Relaxed structures from a DFT study of Bi on O's site in free-standing monolayer BiOCl

They can include metastable forms and reference structures, such as a clean host or a free molecule. Learned potentials proposed many of the starting structures, and made any amorphous part.

A slab (Bi51Cl50O49, charge +2, net moment 1 μB), relaxed in HSE06:
150
Lattice="19.2772 0 0 0 19.2772 0 0 0 21" pbc="T T F"
Bi 16.137 1.906 7.234
Cl 15.492 18.675 7.91
Cl 15.478 4.425 7.957
Cl 7.724 0.008 8.407
Cl 11.6 0.009 8.406
Cl 3.767 0.097 8.364
Cl 3.765 3.756 8.363
Cl 7.724 3.848 8.407
Cl 11.597 3.848 8.408
Cl 19.226 3.882 8.378
Cl 3.855 7.697 8.434
Cl 7.699 7.685 8.44
Cl 11.566 7.734 8.438
Cl 0.043 7.769 8.438
Cl 15.417 7.84 8.444
Cl 0.019 11.567 8.45
Cl 3.897 11.567 8.436
Cl 7.701 11.566 8.442
Cl 15.419 15.288 8.443
Cl 0.043 15.364 8.437
Cl 3.856 15.435 8.434
Cl 7.701 15.448 8.439
Cl 11.567 15.399 8.436
Cl 19.231 19.25 8.38
Cl 11.546 11.566 8.45
Cl 15.424 11.566 8.457
Bi 2.135 1.928 9.666
Bi 5.894 1.927 9.772
Bi 9.678 1.928 9.787
Bi 13.479 1.931 9.815
Bi 1.923 5.807 9.811
Bi 5.809 5.796 9.812
Bi 9.648 5.783 9.81
Bi 13.473 5.854 9.81
Bi 17.349 5.863 9.804
Bi 1.944 9.644 9.8
Bi 5.799 9.649 9.802
Bi 9.64 9.639 9.829
Bi 13.481 9.663 9.828
Bi 17.332 9.664 9.82
Bi 1.944 13.486 9.8
Bi 5.798 13.481 9.802
Bi 9.64 13.491 9.829
Bi 13.482 13.466 9.826
Bi 17.332 13.463 9.82
Bi 1.924 17.324 9.811
Bi 5.808 17.335 9.811
Bi 9.647 17.347 9.807
Bi 13.47 17.277 9.808
Bi 17.351 17.262 9.805
Bi 17.615 1.923 9.921
O 1.862 0.042 11.036
O 5.793 0.016 11.045
O 13.55 0.003 10.988
O 3.871 1.927 10.982
O 7.738 1.927 11.044
O 11.613 1.928 11.029
O 15.502 1.929 10.999
O 1.861 3.811 11.035
O 5.792 3.838 11.046
O 13.547 3.853 10.993
O 17.331 3.984 11.012
O 15.412 5.846 11.037
O 15.413 17.286 11.034
O 17.329 19.148 11.006
O 9.665 0.003 11.057
O 9.664 3.851 11.058
O 3.831 5.752 11.056
O 7.714 5.769 11.058
O 11.583 5.792 11.068
O 0.033 5.85 11.106
O 1.948 7.729 11.074
O 5.78 7.681 11.069
O 9.637 7.698 11.082
O 13.481 7.744 11.091
O 17.366 7.76 11.11
O 3.888 9.63 11.083
O 7.704 9.622 11.091
O 11.542 9.648 11.098
O 0.028 9.665 11.079
O 15.413 9.652 11.099
O 1.965 11.566 11.087
O 5.798 11.566 11.066
O 9.617 11.566 11.09
O 13.482 11.566 11.115
O 17.35 11.565 11.111
O 0.028 13.466 11.08
O 3.889 13.502 11.083
O 7.704 13.51 11.09
O 11.542 13.484 11.097
O 15.413 13.479 11.098
O 1.948 15.402 11.075
O 9.637 15.434 11.08
O 13.481 15.388 11.087
O 17.366 15.371 11.109
O 5.78 15.45 11.069
O 0.032 17.282 11.106
O 11.585 17.34 11.064
O 3.832 17.379 11.056
O 7.714 17.362 11.056
Bi 3.862 0.016 12.288
Bi 15.46 0.013 12.26
Bi 3.862 3.838 12.289
Bi 15.463 3.839 12.263
Bi 7.724 3.857 12.323
Bi 11.59 3.87 12.323
Bi 3.883 7.734 12.312
Bi 7.721 7.712 12.344
Bi 15.396 7.734 12.334
Bi 0.004 7.821 12.349
Bi 3.865 11.565 12.339
Bi 7.705 11.566 12.344
Bi 0.005 15.307 12.349
Bi 3.883 15.396 12.312
Bi 7.72 15.419 12.342
Bi 15.396 15.397 12.332
Bi 7.724 19.274 12.323
Bi 11.589 19.263 12.32
Bi 0.034 4.106 12.436
Bi 11.554 7.722 12.362
Bi 0.02 11.564 12.353
Bi 11.552 11.565 12.361
Bi 15.417 11.565 12.371
Bi 11.554 15.408 12.36
Bi 0.035 19.025 12.436
Cl 1.862 1.926 13.613
Cl 13.527 1.926 13.64
Cl 17.38 1.927 13.571
Cl 5.761 1.927 13.665
Cl 9.695 1.925 13.67
Cl 5.763 5.72 13.687
Cl 9.659 5.743 13.698
Cl 17.458 5.742 13.749
Cl 13.492 5.776 13.683
Cl 1.961 9.637 13.732
Cl 5.783 9.598 13.713
Cl 9.614 9.613 13.727
Cl 13.485 9.628 13.733
Cl 17.383 9.647 13.741
Cl 1.961 13.496 13.732
Cl 5.784 13.535 13.713
Cl 9.615 13.521 13.726
Cl 13.485 13.507 13.731
Cl 17.382 13.487 13.741
Cl 5.766 17.412 13.687
Cl 9.662 17.391 13.696
Cl 13.495 17.357 13.679
Cl 17.457 17.391 13.747
Cl 1.826 5.661 13.765
Cl 1.824 17.472 13.766

A slab (Bi51Cl50O49, charge +1), relaxed in HSE06:
150
Lattice="19.2772 0 0 0 19.2772 0 0 0 21" pbc="T T F"
Bi 15.819 1.915 7.326
Cl 15.523 4.582 7.811
Cl 15.535 18.526 7.788
Cl 11.625 0.002 8.303
Cl 3.768 0.094 8.263
Cl 3.767 3.758 8.262
Cl 7.687 3.867 8.307
Cl 11.616 3.86 8.305
Cl 19.236 3.901 8.28
Cl 3.854 7.701 8.334
Cl 7.676 7.697 8.339
Cl 0.053 7.784 8.334
Cl 11.536 7.769 8.331
Cl 15.433 7.899 8.343
Cl 0.034 11.565 8.35
Cl 3.893 11.567 8.339
Cl 7.69 11.567 8.348
Cl 15.434 15.226 8.342
Cl 0.052 15.345 8.333
Cl 3.853 15.43 8.334
Cl 7.677 15.436 8.338
Cl 11.539 15.363 8.329
Cl 19.234 19.229 8.28
Cl 7.687 19.265 8.307
Cl 11.528 11.565 8.356
Cl 15.413 11.564 8.364
Bi 2.125 1.929 9.569
Bi 13.614 1.925 9.577
Bi 5.903 1.927 9.681
Bi 9.699 1.93 9.725
Bi 1.918 5.806 9.717
Bi 5.807 5.796 9.72
Bi 9.641 5.804 9.719
Bi 13.469 5.846 9.709
Bi 17.341 5.866 9.692
Bi 1.944 9.648 9.715
Bi 5.796 9.649 9.721
Bi 9.643 9.643 9.745
Bi 13.486 9.664 9.745
Bi 17.335 9.666 9.736
Bi 1.944 13.483 9.715
Bi 5.795 13.485 9.72
Bi 9.644 13.489 9.743
Bi 13.487 13.466 9.743
Bi 17.336 13.464 9.735
Bi 1.918 17.327 9.716
Bi 5.807 17.337 9.718
Bi 9.642 17.328 9.717
Bi 13.471 17.285 9.705
Bi 17.342 17.264 9.69
Bi 17.624 1.925 9.787
O 1.856 0.049 10.934
O 3.865 1.927 10.882
O 15.494 1.93 10.92
O 1.857 3.805 10.933
O 13.568 3.918 10.878
O 17.315 3.986 10.892
O 15.429 5.877 10.931
O 15.429 17.254 10.928
O 17.312 19.148 10.887
O 13.574 19.22 10.867
O 5.79 0.016 10.955
O 7.746 1.927 10.963
O 5.79 3.837 10.955
O 9.641 3.891 10.961
O 3.824 5.749 10.966
O 7.698 5.783 10.968
O 11.571 5.808 10.96
O 0.034 5.851 11.012
O 1.947 7.728 10.982
O 5.769 7.686 10.982
O 9.623 7.702 10.994
O 13.479 7.754 11.008
O 17.376 7.781 11.02
O 3.884 9.63 11.003
O 7.693 9.625 11.008
O 11.532 9.649 11.013
O 0.039 9.67 10.995
O 15.411 9.661 11.009
O 1.969 11.566 11.002
O 5.79 11.567 10.984
O 9.61 11.567 11.009
O 13.476 11.565 11.035
O 17.354 11.565 11.037
O 0.038 13.461 10.995
O 3.883 13.503 11.001
O 7.695 13.509 11.006
O 11.533 13.483 11.011
O 15.411 13.469 11.008
O 17.376 15.35 11.018
O 1.946 15.404 10.981
O 5.769 15.447 10.982
O 9.625 15.432 10.991
O 13.481 15.377 11.004
O 0.034 17.281 11.011
O 7.7 17.348 10.965
O 11.575 17.325 10.955
O 3.823 17.383 10.965
O 9.642 19.241 10.96
O 11.438 1.928 11.056
Bi 15.438 0.009 12.143
Bi 15.437 3.848 12.146
Bi 3.857 0.02 12.19
Bi 11.572 0.02 12.199
Bi 3.857 3.836 12.19
Bi 11.576 3.837 12.2
Bi 7.722 3.865 12.234
Bi 3.876 7.731 12.221
Bi 15.399 7.731 12.24
Bi 3.875 15.403 12.22
Bi 15.4 15.402 12.238
Bi 7.722 19.267 12.234
Bi 0.014 4.091 12.315
Bi 7.716 7.716 12.256
Bi 11.562 7.711 12.268
Bi 0.002 7.815 12.253
Bi 0.022 11.566 12.269
Bi 3.864 11.567 12.256
Bi 7.702 11.568 12.259
Bi 11.55 11.567 12.275
Bi 15.419 11.566 12.285
Bi 0.002 15.317 12.251
Bi 7.716 15.418 12.254
Bi 11.564 15.423 12.264
Bi 0.017 19.042 12.314
Cl 1.847 1.925 13.523
Cl 13.509 1.927 13.539
Cl 17.379 1.925 13.475
Cl 5.746 1.925 13.581
Cl 9.637 1.922 13.641
Cl 5.748 5.716 13.61
Cl 9.634 5.755 13.618
Cl 13.511 5.817 13.604
Cl 5.772 9.599 13.642
Cl 5.773 13.535 13.642
Cl 9.601 13.517 13.65
Cl 13.514 17.316 13.599
Cl 5.749 17.414 13.609
Cl 9.638 17.378 13.616
Cl 1.816 5.642 13.672
Cl 17.462 5.743 13.655
Cl 1.964 9.634 13.66
Cl 9.599 9.616 13.651
Cl 13.475 9.632 13.657
Cl 17.389 9.651 13.67
Cl 1.963 13.498 13.66
Cl 13.475 13.5 13.655
Cl 17.387 13.478 13.669
Cl 17.459 17.388 13.651
Cl 1.813 17.49 13.674

A slab (Bi51Cl50O49, charge +1), relaxed in HSE06:
150
Lattice="19.2772 0 0 0 19.2772 0 0 0 21" pbc="T T F"
Cl 15.107 18.465 7.402
Cl 0.443 4.205 7.798
Cl 4.065 4.145 7.916
Cl 15.493 4.063 7.919
Cl 11.521 3.882 8.024
Cl 15.341 15.149 8.045
Cl 19.225 19.223 8.033
Cl 11.454 19.255 8.024
Cl 7.688 0.029 8.066
Cl 7.73 3.893 8.102
Cl 7.727 7.744 8.134
Cl 11.593 7.699 8.122
Cl 15.506 7.697 8.144
Cl 3.912 7.824 8.141
Cl 0.011 11.548 8.147
Cl 7.714 11.546 8.132
Cl 11.553 11.475 8.119
Cl 15.42 11.475 8.125
Cl 3.857 11.582 8.144
Cl 0.038 15.303 8.075
Cl 11.482 15.318 8.056
Cl 3.86 15.397 8.13
Cl 7.689 15.382 8.101
Cl 3.878 19.228 8.076
Cl 0.025 7.794 8.166
Bi 16.394 1.463 8.516
Bi 2.256 2.371 9.069
Bi 17.232 17.14 9.325
Bi 13.191 1.97 9.37
Bi 13.379 17.217 9.364
Bi 5.846 1.907 9.467
Bi 9.543 1.929 9.463
Bi 9.629 5.799 9.52
Bi 13.498 5.808 9.476
Bi 17.43 5.809 9.542
Bi 5.829 5.867 9.529
Bi 1.993 5.955 9.526
Bi 9.633 9.634 9.533
Bi 13.481 9.625 9.519
Bi 17.356 9.624 9.526
Bi 1.973 9.724 9.547
Bi 5.807 9.69 9.544
Bi 13.451 13.415 9.491
Bi 17.308 13.408 9.492
Bi 1.917 13.535 9.514
Bi 5.769 13.507 9.521
Bi 9.607 13.459 9.508
Bi 5.745 17.328 9.474
Bi 9.576 17.312 9.474
Bi 1.859 17.39 9.532
Bi 18.762 1.89 10.046
O 16.759 19.138 10.039
O 15.315 1.99 10.383
O 13.454 19.228 10.519
O 13.422 3.844 10.639
O 2.101 3.959 10.585
O 15.296 17.142 10.622
O 5.791 0.011 10.703
O 7.691 1.939 10.738
O 11.513 1.917 10.688
O 3.872 1.953 10.653
O 5.788 3.884 10.73
O 9.628 3.86 10.743
O 15.496 5.715 10.701
O 11.566 5.794 10.749
O 15.371 13.427 10.748
O 13.393 15.312 10.725
O 17.294 15.331 10.739
O 9.612 15.395 10.742
O 3.867 17.347 10.736
O 11.498 17.31 10.714
O 19.133 17.353 10.721
O 9.598 19.27 10.715
O 17.615 3.887 10.843
O 7.728 5.808 10.802
O 3.927 5.887 10.81
O 9.64 7.71 10.806
O 13.533 7.667 10.778
O 17.384 7.695 10.801
O 5.821 7.778 10.824
O 11.576 9.593 10.789
O 15.426 9.603 10.802
O 0.004 9.686 10.806
O 3.895 9.694 10.82
O 7.726 9.653 10.817
O 9.634 11.533 10.798
O 13.474 11.51 10.792
O 1.934 11.595 10.818
O 5.794 11.598 10.815
O 17.333 11.558 10.803
O 11.513 13.429 10.781
O 3.848 13.516 10.787
O 7.711 13.483 10.789
O 19.267 13.495 10.774
O 5.792 15.418 10.765
O 1.889 15.462 10.777
O 7.696 17.339 10.752
O 1.878 19.166 10.841
O 0.11 5.885 10.876
O 1.974 7.833 10.863
Bi 15.34 19.183 11.69
Bi 15.454 3.701 11.812
Bi 3.822 0.036 11.936
Bi 3.907 3.887 11.938
Bi 11.512 19.204 11.949
Bi 7.716 3.878 12.031
Bi 11.569 3.875 12.005
Bi 11.564 7.696 12.045
Bi 15.415 7.702 12.011
Bi 7.679 15.414 12.021
Bi 11.521 15.366 11.999
Bi 15.333 15.36 11.98
Bi 19.186 15.426 11.984
Bi 3.825 15.461 12.036
Bi 7.683 19.249 12.013
Bi 7.737 7.746 12.081
Bi 3.934 7.795 12.079
Bi 0.069 7.899 12.088
Bi 11.544 11.545 12.054
Bi 15.405 11.54 12.051
Bi 0 11.638 12.068
Bi 3.863 11.634 12.069
Bi 7.711 11.582 12.068
Bi 0.123 19.146 12.207
Bi 19.255 4.257 12.324
Cl 13.543 1.901 13.207
Cl 1.833 1.849 13.322
Cl 17.301 1.931 13.294
Cl 13.56 5.651 13.339
Cl 13.473 17.373 13.289
Cl 17.197 17.367 13.267
Cl 5.784 1.945 13.364
Cl 9.663 1.899 13.352
Cl 9.679 5.735 13.427
Cl 5.818 5.768 13.433
Cl 13.542 9.544 13.433
Cl 1.908 13.525 13.424
Cl 5.79 13.533 13.443
Cl 9.642 13.48 13.439
Cl 13.446 13.452 13.427
Cl 17.329 13.489 13.425
Cl 5.798 17.372 13.385
Cl 9.658 17.416 13.388
Cl 1.944 5.811 13.526
Cl 9.672 9.596 13.461
Cl 17.332 9.623 13.452
Cl 1.914 9.697 13.496
Cl 5.816 9.666 13.482
Cl 2.018 17.268 13.489
Cl 17.515 5.701 13.598

A slab (Bi51Cl50O49, net moment 1 μB), relaxed in HSE06:
150
Lattice="19.2772 0 0 0 19.2772 0 0 0 21" pbc="T T F"
Cl 3.916 3.839 7.536
Cl 15.244 19.108 7.503
Cl 7.733 0.013 7.666
Cl 7.704 3.858 7.699
Cl 11.535 3.866 7.668
Cl 7.663 7.705 7.698
Cl 11.535 7.746 7.687
Cl 15.488 11.549 7.743
Cl 3.803 11.562 7.741
Cl 7.693 11.554 7.689
Cl 11.565 11.554 7.69
Cl 7.73 15.385 7.678
Cl 11.585 15.394 7.683
Cl 15.429 15.351 7.739
Cl 3.859 19.207 7.74
Cl 11.547 19.273 7.687
Cl 19.156 19.265 7.749
Cl 0.124 3.896 7.791
Cl 15.43 4.004 7.758
Cl 3.825 7.745 7.769
Cl 15.458 7.747 7.789
Cl 0.002 11.56 7.806
Cl 0.038 15.383 7.813
Cl 3.835 15.387 7.771
Cl 19.262 7.735 7.858
Bi 17.083 1.67 8.737
Bi 2.245 2.147 8.856
Bi 5.886 1.855 9.102
Bi 9.65 1.925 9.065
Bi 13.429 1.995 9.091
Bi 5.797 5.821 9.133
Bi 9.624 5.797 9.088
Bi 13.462 5.849 9.117
Bi 5.792 9.653 9.124
Bi 9.631 9.653 9.096
Bi 13.466 9.656 9.132
Bi 5.811 13.479 9.116
Bi 9.647 13.477 9.088
Bi 13.482 13.481 9.12
Bi 5.82 17.287 9.117
Bi 9.664 17.331 9.08
Bi 13.496 17.319 9.082
Bi 17.317 9.645 9.189
Bi 1.957 9.658 9.173
Bi 1.958 13.496 9.173
Bi 17.324 13.467 9.161
Bi 17.367 17.284 9.196
Bi 1.889 5.826 9.261
Bi 17.318 5.825 9.342
Bi 1.94 17.321 9.313
O 17.046 19.246 10.126
O 2.203 3.851 10.215
O 13.51 0.009 10.305
O 3.904 1.825 10.344
O 7.737 1.928 10.347
O 11.559 1.928 10.333
O 15.387 2.04 10.314
O 5.767 3.842 10.344
O 9.634 3.864 10.332
O 13.405 3.893 10.328
O 9.609 7.724 10.348
O 9.666 15.402 10.335
O 11.569 17.34 10.347
O 5.883 19.239 10.333
O 9.65 19.27 10.324
O 3.897 5.844 10.445
O 7.698 5.787 10.355
O 11.52 5.82 10.363
O 15.29 5.874 10.427
O 5.805 7.733 10.382
O 13.415 7.77 10.383
O 7.71 9.649 10.371
O 3.885 9.657 10.411
O 11.529 9.664 10.36
O 15.402 9.671 10.41
O 1.932 11.564 10.442
O 5.8 11.571 10.387
O 9.633 11.562 10.358
O 13.477 11.56 10.396
O 17.351 11.58 10.443
O 3.88 13.466 10.393
O 7.741 13.468 10.355
O 11.554 13.47 10.363
O 15.399 13.473 10.397
O 5.863 15.374 10.367
O 13.463 15.375 10.372
O 3.973 17.27 10.414
O 7.761 17.314 10.356
O 15.369 17.262 10.391
O 17.338 7.717 10.542
O 1.941 7.787 10.513
O 19.272 9.656 10.472
O 0.01 13.496 10.455
O 1.945 15.426 10.505
O 17.341 15.359 10.48
O 0.088 5.842 10.631
O 19.22 17.309 10.558
Bi 19.136 1.995 10.828
O 2.003 18.965 10.765
O 17.279 4.271 10.865
Bi 15.395 0.019 11.54
Bi 3.907 3.843 11.597
Bi 7.715 3.852 11.617
Bi 11.517 3.881 11.612
Bi 7.725 7.728 11.635
Bi 11.525 7.729 11.631
Bi 7.728 11.567 11.637
Bi 11.542 11.57 11.638
Bi 7.755 15.4 11.621
Bi 11.559 15.409 11.619
Bi 7.771 19.241 11.616
Bi 11.576 19.267 11.597
Bi 15.293 3.879 11.695
Bi 3.916 7.73 11.693
Bi 15.339 7.747 11.725
Bi 0.004 11.595 11.716
Bi 3.887 11.577 11.663
Bi 15.39 11.572 11.668
Bi 19.225 15.308 11.717
Bi 3.932 15.392 11.701
Bi 15.358 15.412 11.671
Bi 3.982 19.238 11.703
Bi 0.047 7.899 11.757
Bi 18.93 4.454 12.331
Bi 0.396 18.814 12.265
Cl 5.9 1.927 13.023
Cl 9.646 1.927 12.993
Cl 13.388 1.909 13.011
Cl 5.833 5.771 13.033
Cl 9.599 5.768 13.021
Cl 9.609 9.643 13.047
Cl 9.655 13.481 13.042
Cl 5.951 17.285 13.049
Cl 13.45 17.35 13.006
Cl 9.681 17.363 13.017
Cl 13.327 5.844 13.054
Cl 5.828 9.643 13.066
Cl 1.926 9.67 13.139
Cl 13.431 9.673 13.075
Cl 17.329 9.707 13.108
Cl 1.96 13.446 13.092
Cl 5.846 13.464 13.065
Cl 13.45 13.486 13.062
Cl 17.36 13.482 13.119
Cl 17.189 17.35 13.094
Cl 17.134 2.117 13.195
Cl 2.119 5.786 13.166
Cl 2.167 1.571 13.321
Cl 2.416 17.073 13.418
Cl 16.847 6.079 13.497

A slab (Bi51Cl50O49, net moment 1 μB), relaxed in HSE06:
150
Lattice="19.2772 0 0 0 19.2772 0 0 0 21" pbc="T T F"
Cl 15.121 18.779 7.502
Cl 4.13 4.336 7.582
Cl 0.35 4.088 7.68
Cl 15.417 4.048 7.828
Cl 19.084 19.07 7.804
Cl 7.722 0.008 7.877
Cl 7.757 3.886 7.903
Cl 11.534 3.853 7.856
Cl 7.738 7.773 7.93
Cl 11.56 7.758 7.928
Cl 3.917 7.876 7.946
Cl 11.56 11.538 7.948
Cl 15.363 15.256 7.942
Cl 7.718 15.377 7.933
Cl 11.532 15.358 7.92
Cl 3.854 19.118 7.906
Cl 11.498 19.252 7.889
Cl -0.002 7.826 7.972
Cl 15.432 7.763 7.962
Cl 15.437 11.529 7.974
Cl 0 11.574 8.003
Cl 3.84 11.608 7.979
Cl 7.72 11.583 7.953
Cl 0.019 15.32 7.987
Cl 3.852 15.379 7.991
Bi 16.754 1.581 8.666
Bi 2.382 2.323 8.737
Bi 13.31 1.976 9.24
Bi 5.893 1.875 9.278
Bi 9.609 1.932 9.278
Bi 9.626 5.813 9.332
Bi 13.474 5.844 9.301
Bi 1.965 5.909 9.297
Bi 5.811 5.858 9.295
Bi 17.325 17.218 9.305
Bi 5.792 17.286 9.325
Bi 9.633 17.318 9.326
Bi 13.457 17.268 9.27
Bi 17.36 5.833 9.4
Bi 17.352 9.642 9.379
Bi 1.964 9.699 9.379
Bi 5.805 9.681 9.374
Bi 9.638 9.655 9.359
Bi 13.476 9.652 9.36
Bi 17.319 13.444 9.384
Bi 1.937 13.504 9.399
Bi 5.796 13.485 9.377
Bi 9.634 13.469 9.357
Bi 13.473 13.452 9.365
Bi 1.91 17.32 9.46
O 16.928 19.206 10.13
Bi 19.205 1.775 10.183
O 2.235 3.932 10.236
O 3.893 1.87 10.44
O 15.359 2.016 10.367
O 7.708 1.938 10.538
O 11.548 1.922 10.522
O 5.777 3.872 10.49
O 13.416 3.869 10.482
O 5.845 19.267 10.515
O 13.487 19.264 10.454
O 9.624 0.002 10.551
O 9.64 3.859 10.551
O 7.738 5.807 10.601
O 11.546 5.813 10.584
O 15.359 5.826 10.551
O 3.932 5.901 10.582
O 9.632 7.728 10.608
O 13.47 7.734 10.613
O 5.83 7.789 10.629
O 11.554 9.638 10.624
O 15.416 9.626 10.64
O 3.89 9.687 10.639
O 7.735 9.668 10.64
O 19.275 9.664 10.649
O 13.48 11.536 10.648
O 9.642 11.56 10.637
O 15.385 13.448 10.632
O 3.865 13.495 10.649
O 7.733 13.481 10.632
O 11.54 13.455 10.635
O 13.434 15.342 10.613
O 5.83 15.389 10.623
O 9.643 15.403 10.598
O 15.33 17.216 10.57
O 3.942 17.295 10.606
O 7.731 17.325 10.598
O 11.532 17.329 10.586
O 0.101 5.832 10.654
O 17.361 7.695 10.652
O 1.964 7.811 10.663
O 1.933 11.577 10.671
O 5.801 11.593 10.66
O 17.34 11.562 10.664
O -0.001 13.487 10.665
O 17.311 15.332 10.67
O 1.917 15.437 10.693
O 19.163 17.316 10.688
O 17.352 4.132 10.784
O 1.959 18.969 10.878
Bi 15.377 3.817 11.737
Bi 3.881 3.865 11.686
Bi 15.377 19.246 11.654
Bi 3.919 0.017 11.804
Bi 7.706 3.885 11.822
Bi 11.546 3.883 11.821
Bi 11.559 19.245 11.806
Bi 7.736 19.253 11.833
Bi 3.917 7.747 11.879
Bi 7.724 7.738 11.88
Bi 11.55 7.717 11.87
Bi 15.382 7.724 11.864
Bi 0.071 7.817 11.895
Bi 0.001 11.577 11.93
Bi 3.875 11.591 11.914
Bi 7.729 11.572 11.907
Bi 11.55 11.557 11.9
Bi 15.405 11.55 11.907
Bi 3.888 15.423 11.916
Bi 7.725 15.409 11.874
Bi 11.548 15.394 11.864
Bi 15.354 15.389 11.879
Bi 19.21 15.351 11.908
Bi 19.058 4.178 12.143
Bi 0.257 19.001 12.269
Cl 13.466 1.91 13.139
Cl 1.947 1.806 13.248
Cl 9.644 1.927 13.189
Cl 5.824 1.965 13.182
Cl 17.304 2.056 13.206
Cl 5.818 5.762 13.225
Cl 13.458 5.753 13.227
Cl 13.455 17.384 13.206
Cl 17.196 17.358 13.24
Cl 9.64 5.73 13.253
Cl 1.996 5.785 13.258
Cl 9.647 9.624 13.307
Cl 13.498 9.593 13.298
Cl 17.347 9.633 13.298
Cl 1.913 9.661 13.33
Cl 5.819 9.657 13.317
Cl 1.931 13.475 13.309
Cl 5.809 13.512 13.313
Cl 9.649 13.492 13.305
Cl 13.457 13.464 13.309
Cl 17.341 13.465 13.329
Cl 5.855 17.354 13.256
Cl 9.655 17.413 13.251
Cl 17.366 5.846 13.463
Cl 2.113 17.166 13.498

A slab (Bi51Cl50O49, charge -1), relaxed in HSE06:
150
Lattice="19.2772 0 0 0 19.2772 0 0 0 21" pbc="T T F"
Cl 4.141 4.239 7.508
Cl 15.159 18.917 7.512
Cl 0.263 3.998 7.704
Cl 19.038 19.151 7.7
Cl 7.743 0.018 7.76
Cl 7.767 3.885 7.79
Cl 11.559 3.853 7.758
Cl 15.414 4.042 7.813
Cl 7.737 7.767 7.796
Cl 11.56 7.768 7.795
Cl 3.909 7.851 7.837
Cl 7.729 11.588 7.811
Cl 11.574 11.562 7.811
Cl 15.393 15.301 7.838
Cl 7.744 15.381 7.796
Cl 11.565 15.384 7.797
Cl 3.886 19.104 7.815
Cl 11.535 19.266 7.791
Cl 15.444 7.771 7.876
Cl 19.264 7.804 7.894
Cl 15.478 11.549 7.856
Cl 0.012 11.575 7.907
Cl 3.823 11.601 7.855
Cl 0.039 15.344 7.896
Cl 3.859 15.376 7.878
Bi 17 1.627 8.756
Bi 2.309 2.244 8.758
Bi 5.888 1.867 9.185
Bi 9.653 1.935 9.168
Bi 13.417 2.004 9.185
Bi 5.803 5.841 9.177
Bi 9.637 5.819 9.211
Bi 1.952 5.888 9.241
Bi 13.485 5.861 9.221
Bi 9.651 9.669 9.23
Bi 9.654 13.479 9.23
Bi 5.819 17.288 9.223
Bi 9.667 17.329 9.212
Bi 13.501 17.306 9.18
Bi 17.353 17.26 9.244
Bi 17.347 9.648 9.305
Bi 1.968 9.687 9.292
Bi 5.814 9.676 9.258
Bi 13.49 9.659 9.262
Bi 1.958 13.501 9.305
Bi 5.816 13.49 9.263
Bi 13.492 13.472 9.259
Bi 17.339 13.461 9.293
Bi 17.357 5.833 9.395
Bi 1.947 17.314 9.397
O 2.328 3.941 10.137
O 16.978 19.21 10.136
O 9.648 0.011 10.44
O 13.518 0.002 10.396
O 3.914 1.837 10.395
O 7.726 1.942 10.43
O 11.576 1.93 10.43
O 15.392 2.035 10.393
O 5.784 3.871 10.395
O 9.655 3.861 10.44
O 13.424 3.892 10.418
O 5.881 19.257 10.417
Bi 0.015 1.935 10.492
O 7.747 5.805 10.477
O 11.54 5.822 10.485
O 3.953 5.913 10.495
O 15.316 5.874 10.51
O 9.636 7.739 10.472
O 5.848 7.794 10.506
O 13.435 7.769 10.503
O 3.9 9.689 10.523
O 7.747 9.678 10.509
O 11.55 9.668 10.501
O 15.422 9.669 10.531
O 5.817 11.591 10.539
O 9.653 11.574 10.506
O 13.487 11.557 10.538
O 3.882 13.479 10.532
O 7.755 13.48 10.502
O 11.557 13.472 10.51
O 15.403 13.461 10.524
O 5.87 15.379 10.504
O 9.668 15.41 10.472
O 13.456 15.357 10.506
O 15.353 17.236 10.495
O 3.988 17.273 10.511
O 7.764 17.327 10.486
O 11.556 17.345 10.478
O 0.114 5.834 10.611
O 17.357 7.708 10.61
O 1.971 7.804 10.589
O 0.008 9.65 10.577
O 1.938 11.572 10.569
O 17.365 11.576 10.569
O 0.019 13.499 10.578
O 17.333 15.344 10.591
O 1.947 15.44 10.612
O 19.189 17.313 10.613
O 17.287 4.247 10.864
O 2.017 18.9 10.869
Bi 15.392 0.007 11.609
Bi 3.914 3.868 11.609
Bi 7.728 3.883 11.703
Bi 11.54 3.89 11.716
Bi 7.737 7.738 11.746
Bi 11.568 15.409 11.748
Bi 7.765 19.259 11.716
Bi 11.578 19.266 11.704
Bi 3.966 0.001 11.763
Bi 15.338 3.872 11.761
Bi 3.938 7.74 11.786
Bi 11.551 7.736 11.751
Bi 15.388 7.725 11.828
Bi 0.083 7.805 11.822
Bi 0.015 11.574 11.84
Bi 3.897 11.589 11.798
Bi 7.747 11.576 11.781
Bi 11.558 11.572 11.781
Bi 15.409 11.559 11.798
Bi 19.221 15.342 11.823
Bi 3.917 15.423 11.829
Bi 7.753 15.412 11.752
Bi 15.368 15.409 11.787
Bi 18.988 4.222 12.237
Bi 0.317 18.927 12.241
Cl 9.651 1.937 13.101
Cl 13.428 1.908 13.111
Cl 5.875 1.962 13.111
Cl 5.848 5.782 13.131
Cl 13.453 17.369 13.131
Cl 9.626 5.743 13.154
Cl 2.116 5.817 13.193
Cl 13.382 5.827 13.17
Cl 1.929 9.668 13.25
Cl 5.846 9.668 13.215
Cl 9.64 9.65 13.2
Cl 13.461 9.657 13.213
Cl 17.342 9.689 13.218
Cl 1.96 13.458 13.218
Cl 5.844 13.491 13.213
Cl 9.664 13.499 13.2
Cl 13.456 13.483 13.214
Cl 17.371 13.481 13.25
Cl 5.922 17.321 13.17
Cl 17.185 17.331 13.194
Cl 9.676 17.405 13.153
Cl 2.07 1.692 13.297
Cl 17.233 2.177 13.295
Cl 17.007 6.063 13.49
Cl 2.297 17.081 13.492
